Relaxed structures: amorphous SiO2/HfO2 with an oxide layer of 50% Pr and 50% V

Each slab has the added oxide between SiO2 below and HfO2 above. Learned potentials melted, quenched and relaxed it. DFT then relaxed only its middle, for up to 12 steps.

A slab (Hf24O112Pr4Si24V4), relaxed in r2SCAN:
168
Lattice="10.5 0 0 0 10.5 0 0 0 30" pbc="T T F"
O 3.967 4.629 5.276
O 3.258 1.998 5.511
O 1.226 3.705 5.567
O 4.621 7.228 5.608
Si 2.859 3.557 5.87
O 6.643 5.344 5.938
Si 5.016 5.669 6.022
O 9.648 1.973 6.339
O 9.304 4.615 6.319
O 6.356 9.007 6.273
O 3.869 9.921 6.327
O 8.404 7.239 6.376
Si 10.417 3.417 6.549
Si 4.815 8.59 6.543
O 8.76 9.915 6.5
Si 8.084 5.656 6.703
Si 3.644 0.997 6.757
Si 7.81 8.662 6.905
Si 8.967 0.831 7.288
O 5.014 1.647 7.346
O 2.965 3.715 7.482
O 4.716 5.544 7.6
O 7.546 1.38 7.846
O 2.458 1.23 7.9
O 0.539 3.223 8.068
O 4.599 8.04 8.072
O 8.011 5.58 8.332
O 2.336 6.853 8.256
Si 2.073 2.758 8.434
Si 6.07 1.26 8.493
Si 3.93 6.607 8.498
O 7.625 8.585 8.538
O 9.85 0.458 8.582
O 5.637 10.237 8.862
O 10.43 6.488 9.056
O 0.984 8.976 9.148
Si 1.208 7.404 9.303
O 6.032 2.379 9.629
Si 9.02 5.847 9.557
Si 6.584 9.192 9.673
Si 0.275 10.31 9.783
O 2.544 3.18 9.907
O 4.314 6.214 10.023
O 1.463 0.679 10.383
O 9.186 4.486 10.407
O 8.291 6.925 10.529
O 5.454 8.422 10.606
O 1.662 7.18 10.849
O 7.428 9.973 10.798
O 9.921 9.764 11.095
Si 5.866 2.622 11.229
Si 4.976 7.014 11.273
Si 3.102 3.515 11.378
O 4.693 3.772 11.4
Pr 3.308 0.201 11.661
O 5.284 1.248 11.797
O 7.243 3.257 11.805
Si 8.675 4.028 11.903
Si 8.548 9.704 11.936
O 2.336 4.822 11.995
Si 2.274 6.436 12.12
O 6.242 6.488 12.096
Si 7.844 6.794 12.082
O 3.747 7.09 12.344
O 2.659 2.332 12.374
O 9.785 3.181 12.634
O 8.502 5.472 12.726
O 8.267 8.251 12.68
O 8.469 0.326 13.123
O 1.213 6.58 13.361
O 2.874 9.304 13.595
Pr 1.044 3.041 13.966
O 1.395 0.793 14.481
O 4.144 0.918 14.478
V 8.794 0.75 14.837
V 2.728 10.391 14.829
O 5.777 3.139 14.995
V 0.991 6.468 15.089
O 6.034 5.833 15.313
Si 4.521 2.188 15.45
O 9.688 2.172 15.418
O 3.225 3.173 15.421
O 9.63 9.921 15.442
O 9.842 6.536 15.625
O 1.085 8.197 15.648
O 1.135 4.757 15.666
O 2.772 6.504 15.761
O 7.55 0.94 15.888
Si 6.157 4.36 16.014
O 7.545 8.13 15.958
V 6.132 7.333 16.333
Hf 9.595 8.302 16.605
O 2.839 10.003 16.579
O 4.83 8.463 16.686
Hf 2.897 4.62 16.842
O 4.818 1.502 16.893
O 7.452 4 16.919
O 4.979 4.359 17.196
Hf 2.499 7.999 17.18
Hf 8.806 2.347 17.335
O 6.333 6.595 17.799
Hf 4.491 10.391 17.981
O 9.683 0.752 18.139
O 0.63 8.161 18.101
O 2.531 3.281 18.213
O 2.812 6.239 18.233
O 8.652 8.34 18.384
O 7.162 2.115 18.644
O 9.938 3.212 18.731
O 3.345 8.845 18.891
Hf 6.168 3.913 19
O 6.006 10.002 19.282
O 3.457 0.819 19.485
O 7.496 5.056 19.742
Pr 6.837 7.5 19.831
Hf 10.03 8.705 19.81
O 4.458 4.689 19.882
Hf 10.199 1.367 19.98
Hf 3.1 3.031 20.017
Hf 3.149 6.258 20.233
O 0.955 10.194 20.176
Hf 6.996 0.945 20.266
Pr 9.814 4.78 20.439
O 8.736 10.271 20.378
O 1.843 4.78 20.471
O 5.35 2.386 20.556
Hf 2.796 9.702 20.57
O 1.392 2.258 20.802
O 8.929 7.347 20.799
O 4.72 7.58 20.83
O 1.681 7.779 20.778
O 8.604 2.367 20.852
O 3.288 0.926 22.432
O 6.784 0.928 22.43
O 10.283 0.926 22.427
O 3.287 6.176 22.43
O 6.781 6.177 22.432
O 10.286 6.175 22.427
O 3.288 3.453 22.623
O 6.782 3.454 22.624
O 10.287 3.451 22.622
O 3.288 8.703 22.623
O 6.783 8.705 22.622
O 10.285 8.703 22.622
Hf 1.538 2.337 22.91
Hf 5.035 2.336 22.914
Hf 8.534 2.337 22.912
Hf 1.536 7.588 22.909
Hf 5.036 7.586 22.913
Hf 8.535 7.588 22.911
Hf 3.287 4.923 24.014
Hf 6.784 4.922 24.016
Hf 10.287 4.923 24.011
Hf 3.288 10.172 24.014
Hf 6.786 10.174 24.014
Hf 10.287 10.175 24.012
O 1.532 0.968 24.384
O 5.039 0.967 24.39
O 8.538 0.967 24.387
O 1.539 3.775 24.437
O 5.034 3.772 24.445
O 8.535 3.773 24.438
O 1.533 6.217 24.38
O 5.035 6.216 24.388
O 8.537 6.214 24.381
O 1.538 9.027 24.435
O 5.037 9.024 24.441
O 8.535 9.025 24.438

A slab (Hf24O112Pr4Si24V4), relaxed in r2SCAN:
168
Lattice="10.5 0 0 0 10.5 0 0 0 30" pbc="T T F"
O 2.502 4.258 5.184
O 5.231 5.897 5.406
O 10.445 3.09 5.602
Si 3.899 4.96 5.833
O 7.493 2.953 6.027
O 7.966 6.501 6.062
Si 1.437 3.488 6.197
O 4.702 3.563 6.161
Si 9.06 3.06 6.542
Si 6.396 6.218 6.55
O 0.376 6.528 6.575
O 3.147 6.063 6.806
O 2.119 2.193 6.861
Si 6.14 3.351 6.91
Si 9.309 6.097 6.945
O 9.16 4.525 7.187
O 5.918 7.503 7.405
O 6.425 4.864 7.487
Si 1.668 5.991 7.496
O 9.197 1.808 7.576
O 1.319 4.409 7.556
O 5.834 2.175 7.979
O 5.696 10.062 8.144
O 3.481 0.656 8.225
Si 2.323 1.757 8.413
O 9.209 6.753 8.394
Si 5.029 0.92 8.644
Si 6.169 8.598 8.565
O 7.749 8.847 8.756
O 0.892 1.212 8.935
O 1.892 6.64 8.976
Si 9.854 1.72 9.058
O 3.025 2.839 9.469
Si 8.267 7.418 9.462
O 7.202 6.189 9.782
O 5.275 8.15 9.83
O 9.995 3.158 9.888
O 8.959 0.722 9.967
O 5.073 1.446 10.196
O 5.24 4.245 10.233
Si 4.319 2.883 10.495
Si 1.932 6.314 10.551
O 1.56 4.749 10.765
Si 6.373 5.273 10.85
O 9.034 7.863 10.769
O 3.401 6.68 11.035
Si 0.113 4.064 11.098
Si 4.721 7.545 11.212
O 9.677 5.365 11.412
Si 8.477 0.489 11.505
O 0.962 7.228 11.471
O 7.104 10.128 11.673
O 7.295 4.401 11.821
O 5.774 6.457 11.821
Si 9.895 6.945 11.774
O 8.095 1.945 12.098
O 3.971 2.834 12.077
O 4.558 8.777 12.238
O 9.679 10.299 12.337
O 0.309 3.193 12.458
Si 7.553 3.219 12.893
V 5.967 9.603 12.959
O 9.355 7.397 13.194
Si 4.575 3.355 13.509
O 6.158 2.986 13.663
O 4.359 4.931 13.662
O 6.712 8.455 13.847
Si 10.35 10.423 13.817
O 8.706 3.687 13.935
O 1.424 10.209 13.863
O 5.268 0.199 13.981
Si 10.188 2.983 13.963
O 9.958 1.423 14.318
O 3.74 2.622 14.723
Pr 6.057 6.397 14.822
O 0.49 6.45 14.888
O 9.652 9.401 14.913
V 9.657 7.412 14.966
Pr 3.173 0.191 15.145
O 0.7 3.526 15.091
Pr 2.519 5.356 15.165
O 3.991 7.162 15.267
O 8.369 6.563 15.497
O 4.775 4.446 16.314
O 7.607 0.206 16.392
V 4.04 2.916 16.633
O 2.571 1.801 16.758
O 5.967 7.956 16.787
O 5.213 1.812 16.94
O 10.13 8.02 16.883
O 2.136 6.944 16.989
Hf 9.235 10.022 16.991
Hf 0.66 2.866 17.102
O 3.43 9.534 17.214
O 10.405 1.034 17.349
O 2.412 4.19 17.297
Hf 4.136 7.546 17.275
O 9.68 4.045 17.459
Si 0.813 7.37 17.767
Pr 5.997 10.163 17.836
O 4.399 5.948 18.729
O 0.478 6.106 18.733
O 8.184 9.502 18.724
O 7.705 5.68 18.898
O 1.171 8.482 18.929
O 4.386 3.428 19.114
O 4.471 8.486 19.149
O 0.908 3.364 19.245
O 7.767 3.098 19.296
Hf 2.662 4.593 19.3
Hf 9.388 4.766 19.304
Hf 2.817 9.778 19.305
Hf 6.063 4.83 19.461
O 4.313 0.621 19.566
O 1.629 0.639 20.061
O 6.812 0.888 20.514
O 2.563 6.164 20.587
O 9.264 0.983 20.691
Hf 4.474 2.168 20.697
V 7.901 2.238 20.747
Hf 0.709 7.289 20.732
Hf 4.422 7.304 20.736
Hf 8.002 9.6 20.66
Hf 0.618 2.063 20.76
O 9.92 5.918 20.931
O 5.785 5.915 20.985
O 2.697 3.225 21.076
O 6.158 3.315 21.137
O 9.458 3.402 21.118
O 2.745 8.745 21.128
O 6.226 8.766 21.171
O 9.748 8.753 21.186
O 0.904 2.235 22.818
O 4.401 2.235 22.819
O 7.903 2.238 22.818
O 0.905 7.486 22.82
O 4.402 7.486 22.822
O 7.906 7.487 22.821
O 0.909 4.763 23.015
O 4.408 4.762 23.015
O 7.909 4.764 23.012
O 0.908 10.011 23.014
O 4.407 10.011 23.015
O 7.908 10.013 23.012
Hf 2.658 3.647 23.305
Hf 6.158 3.648 23.302
Hf 9.658 3.649 23.302
Hf 2.657 8.898 23.306
Hf 6.157 8.899 23.304
Hf 9.657 8.899 23.305
Hf 0.908 0.984 24.402
Hf 4.408 0.984 24.403
Hf 7.909 0.985 24.401
Hf 0.91 6.234 24.405
Hf 4.41 6.232 24.405
Hf 7.91 6.233 24.404
O 2.654 2.277 24.777
O 6.155 2.278 24.774
O 9.655 2.278 24.774
O 2.661 5.085 24.83
O 6.16 5.087 24.828
O 9.659 5.087 24.828
O 2.655 7.527 24.78
O 6.155 7.528 24.776
O 9.658 7.528 24.778
O 2.659 10.336 24.829
O 6.159 10.337 24.828
O 9.658 10.337 24.828

A slab (Hf24O112Pr4Si24V4), relaxed in r2SCAN:
168
Lattice="10.5 0 0 0 10.5 0 0 0 30" pbc="T T F"
O 4.016 4.548 5.403
O 1.372 5.433 5.522
O 9.2 5.596 5.474
O 5.059 8.904 5.483
O 6.581 5.103 5.609
O 3.246 7.139 5.582
O 7.426 7.683 5.648
O 7.062 10.428 5.721
O 5.934 2.507 5.766
O 8.515 2.015 5.87
O 2.529 9.743 5.861
O 0.161 3.307 6.042
Si 2.9 5.617 5.99
Si 5.436 4.038 6.074
Si 7.759 6.128 6.057
Si 6.535 8.962 6.149
O 0.315 0.647 6.172
Si 0.003 4.905 6.196
Si 3.629 8.592 6.154
Si 7.073 1.446 6.3
Si 9.963 1.967 6.572
Si 1.467 10.311 6.945
O 2.956 5.472 7.615
O 5.168 4.098 7.689
O 7.894 6.068 7.668
O 0.84 8.974 7.664
O 10.377 5.223 7.794
O 3.792 8.636 7.79
O 6.391 8.9 7.788
O 7.075 1.338 7.918
O 2.117 0.875 8.019
O 5.305 6.587 8.149
O 9.82 1.981 8.192
Si 4.356 5.309 8.413
O 4.625 1.343 8.498
Si 5.158 8.145 8.531
Si 9.157 5.873 8.647
O 9.655 7.349 9.118
Si 0.077 8.674 9.069
Si 3.187 1.152 9.223
Si 6.099 1.597 9.171
O 9.723 10.028 9.312
Si 9.82 1.124 9.549
O 6.496 3.048 9.818
O 8.629 4.873 9.818
O 4.054 5.298 9.994
O 5.1 8.279 10.115
O 3.197 2.457 10.217
O 1.164 8.506 10.25
O 3.044 10.383 10.231
O 6.104 0.495 10.366
O 0.613 1.575 10.429
O 8.568 1.448 10.496
Si 7.437 4.118 10.634
O 6.396 5.223 11.162
Si 2.088 9.452 11.162
Si 4.813 5.29 11.433
Si 4.674 8.256 11.655
Si 3.501 2.576 11.826
Si 5.852 0.475 11.968
Si 0.819 1.382 12.049
O 8.057 3.432 11.969
O 3.111 8.51 11.972
Si 8.442 1.866 12.068
O 4.113 4.045 12.198
O 1.192 10.31 12.188
O 4.606 1.467 12.288
O 4.739 6.725 12.26
O 5.54 9.416 12.398
O 2.055 2.314 12.537
O 7.221 0.991 12.697
O 9.889 1.651 12.768
O 3.027 10.125 14.315
O 1.458 6.897 14.596
Pr 3.564 7.421 14.858
O 4.796 5.386 15.227
O 9.307 2.976 15.482
O 9.192 5.937 15.502
V 2.328 10.376 15.776
O 1.128 1.041 16.142
Hf 0.335 7.108 16.144
V 9.652 4.455 16.198
O 1.798 8.775 16.322
O 6.864 9.548 16.302
O 0.792 5.02 16.602
O 9.417 8.561 16.717
V 4.461 4.893 16.794
O 4.321 8.571 16.772
O 3.46 3.573 16.855
O 3.445 0.484 16.966
O 3.32 6.264 17.204
V 7.817 8.515 17.298
Pr 8.413 1.839 17.443
O 7.254 6.989 17.44
O 5.984 1.515 17.644
Hf 5.317 10.119 17.591
O 8.897 4.192 17.693
O 5.874 4.454 17.766
O 1.017 7.124 18.091
Hf 1.766 1.375 18.191
Hf 2.788 8.311 18.226
Hf 1.895 5.147 18.404
O 10.198 0.995 18.642
O 1.205 3.248 18.633
O 7.18 9.385 18.821
O 1.594 9.88 18.882
Hf 5.196 2.842 19.08
O 3.63 1.557 19.2
O 3.783 4.503 19.249
O 4.279 9.435 19.193
O 7.366 2.859 19.337
Pr 7.592 5.295 19.413
O 0.274 5.239 19.687
O 2.783 6.916 19.851
O 8.663 7.166 20.122
O 5.872 6.923 20.34
Hf 0.271 0.191 20.536
O 1.545 1.683 20.561
Hf 3.954 0.237 20.744
O 5.618 1.611 20.739
Hf 0.45 3.44 20.651
Hf 4.238 5.751 20.744
Hf 7.233 8.457 20.654
Pr 0.392 7.224 20.756
O 9.389 1.643 21.008
O 5.713 4.295 21.09
Hf 7.572 2.29 21.205
O 9.208 9.404 21.224
O 8.948 4.086 21.259
O 2.096 4.415 21.326
O 5.636 9.59 21.335
O 2.108 9.67 21.315
O 0.385 0.526 22.89
O 3.886 0.526 22.887
O 7.389 0.525 22.885
O 0.387 5.774 22.874
O 3.887 5.774 22.875
O 7.389 5.775 22.875
O 0.385 3.247 23.076
O 3.887 3.245 23.074
O 7.385 3.246 23.075
O 0.387 8.499 23.08
O 3.887 8.5 23.079
O 7.386 8.499 23.078
Hf 2.137 4.36 23.356
Hf 5.636 4.359 23.358
Hf 9.135 4.361 23.357
Hf 2.137 9.613 23.372
Hf 5.637 9.612 23.369
Hf 9.136 9.613 23.37
Hf 0.385 1.778 24.47
Hf 3.886 1.776 24.469
Hf 7.386 1.774 24.468
Hf 0.386 7.02 24.461
Hf 3.886 7.021 24.461
Hf 7.386 7.022 24.461
O 2.137 0.48 24.846
O 5.641 0.478 24.843
O 9.134 0.479 24.846
O 2.136 5.726 24.831
O 5.638 5.725 24.832
O 9.139 5.727 24.831
O 2.136 2.922 24.886
O 5.635 2.92 24.889
O 9.134 2.922 24.887
O 2.136 8.166 24.89
O 5.635 8.166 24.891
O 9.134 8.166 24.89

A slab (Hf24O112Pr4Si24V4), relaxed in r2SCAN:
168
Lattice="10.5 0 0 0 10.5 0 0 0 30" pbc="T T F"
O 6.726 3.791 5.289
O 4.233 2.712 5.359
O 1.91 1.123 5.748
O 9.252 4.657 5.785
Si 5.255 3.833 5.974
O 4.84 5.424 5.953
O 0.233 6.815 6.102
O 0.331 9.541 6.124
Si 3.357 1.663 6.275
Si 7.985 3.82 6.317
O 4.16 0.255 6.503
O 8.288 2.269 6.635
O 8.543 8.26 6.577
Si 10.364 5.351 6.74
Si 10.164 8.204 6.737
Si 1.011 0.326 6.85
O 1.026 4.237 6.883
O 6.202 9.382 6.976
O 4.175 7.852 7.109
Si 4.406 6.244 7.318
Si 4.647 9.438 7.356
O 10.489 1.35 7.555
O 2.946 2.609 7.556
O 5.408 3.419 7.571
Si 7.622 9.087 7.63
O 7.623 4.59 7.707
O 3.037 5.492 7.709
Si 8.918 1.454 7.873
Si 2.288 4.052 7.884
O 8.337 10.475 7.967
O 1.908 10.267 8.074
O 9.9 5.67 8.272
O 10.433 8.205 8.351
O 5.475 5.844 8.527
Si 6.268 4.406 8.56
O 4.267 9.809 8.897
O 7.386 8.302 9.015
O 8.599 2.178 9.271
Si 10.288 6.881 9.278
Si 2.715 9.784 9.355
O 2.053 4.001 9.509
O 2.391 8.211 9.561
O 6.702 3.727 10.014
O 0.965 6.303 10.165
O 9.177 7.144 10.424
Si 7.898 8.139 10.513
Si 8.052 2.877 10.614
O 2.303 0.089 10.695
Si 1.798 5.047 10.707
O 8.399 9.59 10.973
Si 2.741 7.704 11.059
O 3.029 6.031 11.241
O 8.956 4.036 11.345
O 4.258 8.131 11.323
O 6.906 7.446 11.601
O 8.107 1.61 11.669
O 1.033 4.342 11.916
O 1.632 8.435 12.028
O 0.016 0.165 12.061
Si 8.842 0.175 12.112
Si 1.546 10.097 12.076
Hf 5.088 6.559 12.256
Si 10.044 4.211 12.558
O 4.756 4.592 12.686
O 2.459 0.055 13.349
O 10.056 2.883 13.458
O 9.757 5.495 13.53
O 8.338 10.06 13.497
O 4.121 7.201 13.782
Pr 8.058 7.787 13.764
O 6.508 5.854 13.969
Si 5.441 4.58 14.139
O 6.078 3.186 14.618
O 10.07 7.641 14.849
V 3.189 10.051 14.93
O 0.116 0.777 15.112
V 9.781 2.189 15.059
Si 10.285 6.036 15.06
O 4.849 9.905 15.196
O 8.089 1.859 15.283
O 1.35 5.767 15.318
O 2.342 8.589 15.337
O 4.524 5.037 15.426
Hf 3.181 6.611 15.386
O 7.083 8.187 15.779
Si 6.797 2.614 15.961
O 2.632 0.558 16.132
O 9.18 5.557 16.143
O 10.231 3.209 16.282
Pr 0.232 9.338 16.333
Hf 6.641 9.956 16.552
O 5.944 1.427 16.67
Pr 6.456 6.125 16.708
O 4.139 7.268 16.943
O 7.295 3.784 16.962
O 8.522 10.425 17.082
Hf 9.291 4.336 17.894
O 9.639 7.853 17.861
Pr 3.787 0.885 18.223
O 5.809 9.437 18.267
O 0.312 5.375 18.506
O 0.456 10.06 18.529
O 2.372 2.918 18.606
O 9.957 2.497 18.737
O 8.126 5.998 18.681
O 2.999 9.305 18.706
O 4.871 2.914 18.795
O 5.483 6.098 18.792
Hf 9.206 0.611 18.877
O 2.976 5.552 18.858
Hf 3.883 7.512 18.996
V 8.959 7.574 19.335
V 3.507 3.992 19.388
O 8.479 9.292 19.59
O 7.423 0.967 19.718
O 7.575 3.867 19.924
Hf 1.528 9.615 20.15
O 2.368 0.893 20.237
Hf 0.955 2.47 20.23
Hf 1.195 5.777 20.217
Hf 6.481 9.46 20.249
Hf 6.221 2.454 20.27
Hf 6.671 5.647 20.255
O 2.217 7.564 20.256
O 7.423 7.509 20.488
O 10.208 7.396 20.56
O 4.953 8.005 20.631
O 5.139 0.619 20.659
O 10.313 0.728 20.709
O 2.443 4.033 20.776
O 10.4 4.187 20.788
O 5.01 4.263 20.756
O 0.967 9.429 22.348
O 6.217 9.434 22.347
O 0.971 2.438 22.351
O 6.221 2.44 22.35
O 0.969 5.928 22.352
O 6.22 5.93 22.352
O 8.942 2.432 22.545
O 8.941 5.931 22.548
O 3.689 9.426 22.545
O 8.94 9.432 22.539
O 3.693 2.43 22.551
O 3.691 5.928 22.552
Hf 4.803 0.678 22.832
Hf 10.055 0.682 22.831
Hf 4.808 4.18 22.839
Hf 10.057 4.181 22.835
Hf 4.803 7.678 22.834
Hf 10.054 7.681 22.831
Hf 2.219 2.428 23.938
Hf 7.469 2.43 23.935
Hf 2.217 5.926 23.94
Hf 7.469 5.931 23.937
Hf 2.216 9.424 23.936
Hf 7.468 9.43 23.931
O 0.921 0.682 24.305
O 6.172 0.684 24.304
O 0.924 4.181 24.313
O 6.175 4.183 24.314
O 0.92 7.678 24.307
O 6.173 7.685 24.306
O 3.361 0.673 24.358
O 8.613 0.678 24.356
O 3.367 4.176 24.364
O 8.617 4.179 24.358
O 3.362 7.678 24.362
O 8.613 7.684 24.357

A slab (Hf24O112Pr4Si24V4), relaxed in r2SCAN:
168
Lattice="10.5 0 0 0 10.5 0 0 0 30" pbc="T T F"
O 2.177 1.953 5.083
O 4.917 3.121 5.345
O 10.025 1.533 5.501
O 7.594 2.522 5.598
O 1.139 9.95 5.603
O 7.888 10.375 5.73
Si 1.027 1.058 5.862
Si 3.613 2.255 5.856
O 4.228 0.771 6.03
Si 8.544 1.323 6.146
O 7.317 7.693 6.128
Si 6.32 3.353 6.182
O 6.665 4.953 6.19
O 0.892 7.412 6.342
O 9.104 5.886 6.463
O 3.289 8.769 6.481
O 0.946 4.78 6.684
Si 1.653 8.799 6.651
Si 7.343 9.203 6.731
Si 7.544 6.204 6.77
Si 0.102 6.146 6.992
Si 4.272 9.977 7
O 5.803 9.532 7.122
O 3.107 3.1 7.156
O 1.308 1.248 7.467
O 6.145 2.661 7.661
Si 2.081 4.221 7.692
O 8.712 1.345 7.791
O 3.034 5.487 8.047
O 8.376 9.32 8.011
O 1.35 9.315 8.192
O 7.179 6.339 8.349
O 3.615 0.023 8.385
Si 2.012 0.276 8.579
O 10.498 6.438 8.572
Si 8.544 0.18 8.915
O 5.165 4.453 9.024
O 1.419 3.807 9.112
Si 5.911 3.05 9.193
Si 4.051 5.536 9.254
O 4.752 6.951 9.38
Si 6.362 6.906 9.634
O 7.146 0.451 9.685
O 6.603 8.437 9.931
O 7.281 3.382 9.965
O 1.87 0.912 10.082
O 4.997 2.054 10.061
Si 10.107 6.333 10.136
O 9.635 10.316 10.066
O 9.072 5.129 10.377
Si 1.754 4.439 10.558
O 3.265 5.123 10.623
O 9.545 7.731 10.645
Si 6.669 9.813 10.752
Si 7.685 4.604 10.947
O 6.65 5.877 10.873
O 0.889 5.734 10.951
Si 9.387 9.216 11.31
O 5.279 10.326 11.387
Si 2.025 1.571 11.584
Si 5.093 1.609 11.628
O 1.884 3.222 11.577
O 7.854 9.516 11.804
O 3.549 1.299 12.204
O 5.157 3.341 12.315
O 6.521 1.504 12.536
O 7.731 4.003 12.45
O 10.296 9.283 12.585
O 0.978 1.139 12.672
O 2.474 8.6 12.914
Pr 3.962 5.292 13.028
O 5.31 7.49 13.037
Si 6.592 3.048 13.123
O 7.937 7.15 13.6
Pr 4.345 9.673 13.617
O 2.04 6.202 14.099
Hf 0.336 10.415 14.11
V 6.483 7.011 14.207
Si 2.046 7.807 14.222
O 5.895 5.343 14.329
O 9.169 0.638 14.695
O 6.686 2.98 14.725
O 3.615 3.779 14.745
O 2.324 0.303 15.011
O 0.855 8.543 15.083
O 5.052 0.805 15.19
O 3.262 8.148 15.346
O 6.038 8.352 15.467
Hf 3.49 1.933 15.63
Pr 7.356 0.846 15.94
Hf 5.962 4.303 16.222
O 10.35 5.638 16.204
O 7.53 5.683 16.246
Pr 2.155 5.285 16.301
O 1.655 2.914 16.364
O 4.476 6.128 16.526
V 4.904 7.819 16.747
Hf 2.05 9.375 16.749
O 0.328 10.332 16.982
O 4.38 3.227 17.148
V 9.001 5.873 17.133
O 7.253 2.83 17.188
O 4.003 9.144 17.448
O 2.934 1.019 17.486
O 9.024 7.38 17.945
O 1.859 7.516 17.935
V 1.878 2.582 18.043
O 8.396 10.418 18.047
O 5.927 7.605 18.07
O 6.004 4.781 18.35
O 2.31 4.258 18.518
O 9.043 4.768 18.473
O 0.387 2.165 18.588
O 5.591 0.158 18.733
Hf 10.278 0.202 18.778
Hf 7.52 3.558 18.989
Hf 4.312 3.97 19.124
O 1.833 9.89 19.081
Hf 3.717 0.173 19.355
Hf 7.251 0.126 19.635
O 2.833 2.107 19.64
O 8.709 1.831 19.726
O 5.73 2.592 19.707
Hf 1.741 7.944 19.839
Hf 9.025 7.353 19.974
O 10.268 8.956 19.954
Hf 5.566 7.477 20.06
O 3.861 8.626 20.126
O 4.248 5.833 20.189
O 7.31 8.718 20.238
O 7.353 6.105 20.332
O 0.359 6.398 20.31
O 0.434 3.61 21.195
O 7.497 3.584 21.228
O 3.917 3.567 21.293
O 4.012 0.88 21.382
O 0.429 1.107 21.436
O 7.22 1.014 21.498
Hf 9.279 2.54 21.667
Hf 2.109 2.561 21.652
Hf 5.701 2.611 21.764
O 2.153 7.013 22.063
O 5.655 7.012 22.058
O 9.167 7.009 22.062
Hf 0.424 5.475 22.262
Hf 3.924 5.479 22.26
Hf 7.429 5.476 22.26
O 2.158 9.583 22.74
O 5.663 9.585 22.728
O 9.158 9.579 22.743
O 2.173 4.49 22.759
O 5.674 4.492 22.757
O 9.173 4.486 22.767
Hf 0.403 0.182 23.287
Hf 3.905 0.184 23.277
Hf 7.406 0.184 23.288
O 2.163 1.52 23.442
O 5.662 1.52 23.444
O 9.164 1.516 23.46
Hf 2.16 7.915 23.869
Hf 5.661 7.92 23.863
Hf 9.164 7.912 23.87
O 0.414 6.661 24.007
O 3.914 6.665 24.001
O 7.414 6.667 23.998
O 0.41 9.102 24.588
O 3.916 9.106 24.58
O 7.404 9.105 24.589
